Relaxed structures: Ta(110) on YF3(111) (β-YF3 structure)

The metal film is strained to fit the substrate, and the learned potential PET-MAD placed it. DFT then relaxed the substrate's upper half and the film's two nearest planes, with the rest of the film rigid.

The substrate's slab alone (36 F and 12 Y atoms), relaxed in r2SCAN+rVV10:
48
Lattice="7.7072 0 0 2.4516 7.7232 0 0 0 29.3683" pbc="T T F"
F 6.72 6.795 5.5
F 1.054 1.328 5.818
F 6.737 3.662 6.091
F 4.523 5.338 6.112
Y 4.762 7.451 6.529
F 4.141 1.261 6.56
F 2.615 3.462 6.693
Y 8.161 7.324 7.004
Y 4.777 3.373 7.166
F 6.476 1.601 7.388
F 2.681 6.955 7.369
Y 8.327 2.959 7.475
F 8.568 5.274 7.773
F 6.22 6.739 8.098
F 2.011 1.221 8.188
F 6.459 3.982 8.595
F 4.11 4.926 8.676
F 4.42 2.166 9.217
F 8.524 7.484 9.17
F 1.962 3.548 9.325
Y 2.243 5.787 9.659
F 7.787 1.859 9.787
F 4.093 7.111 9.885
Y 5.788 5.578 10.059
Y 2.265 1.579 10.375
F 3.97 0.038 10.596
F 7.985 5.317 10.629
Y 5.826 1.395 10.816
F 6.123 3.598 11.156
F 3.645 4.946 11.255
F 9.69 7.387 11.299
F 3.944 2.236 11.784
F 1.581 3.168 11.873
F 6.063 5.908 12.283
F 1.838 0.418 12.361
F 7.194 1.879 12.712
Y 7.434 4.183 13.036
F 5.379 0.195 13.117
F 9.28 5.537 13.074
Y 3.272 3.765 13.304
Y 10.058 7.541 13.453
F 5.433 3.678 13.788
F 3.916 5.882 13.887
Y 5.746 7.421 13.922
F 3.531 1.807 14.356
F 1.323 3.485 14.4
F 6.99 5.815 14.663
F 1.339 0.343 14.961

The strained film alone (32 Ta atoms), relaxed in r2SCAN+rVV10:
32
Lattice="7.7072 0 0 2.4516 7.7232 0 0 0 29.3683" pbc="T T F"
Ta 0.528 0.203 17.133
Ta 5.652 1.168 17.133
Ta 3.068 2.134 17.133
Ta 8.192 3.099 17.133
Ta 5.608 4.065 17.133
Ta 3.024 5.03 17.133
Ta 8.148 5.995 17.133
Ta 5.564 6.961 17.133
Ta 4.382 0.2 19.431
Ta 1.798 1.166 19.431
Ta 6.921 2.131 19.431
Ta 4.338 3.096 19.431
Ta 1.754 4.062 19.431
Ta 6.877 5.027 19.431
Ta 4.294 5.993 19.431
Ta 9.417 6.958 19.431
Ta 0.529 0.197 21.785
Ta 5.652 1.162 21.785
Ta 3.069 2.127 21.785
Ta 8.192 3.093 21.785
Ta 5.608 4.058 21.785
Ta 3.025 5.024 21.785
Ta 8.148 5.989 21.785
Ta 5.564 6.954 21.785
Ta 4.383 0.197 24.116
Ta 1.799 1.162 24.116
Ta 6.922 2.127 24.116
Ta 4.339 3.093 24.116
Ta 1.755 4.058 24.116
Ta 6.878 5.024 24.116
Ta 4.295 5.989 24.116
Ta 9.418 6.954 24.116
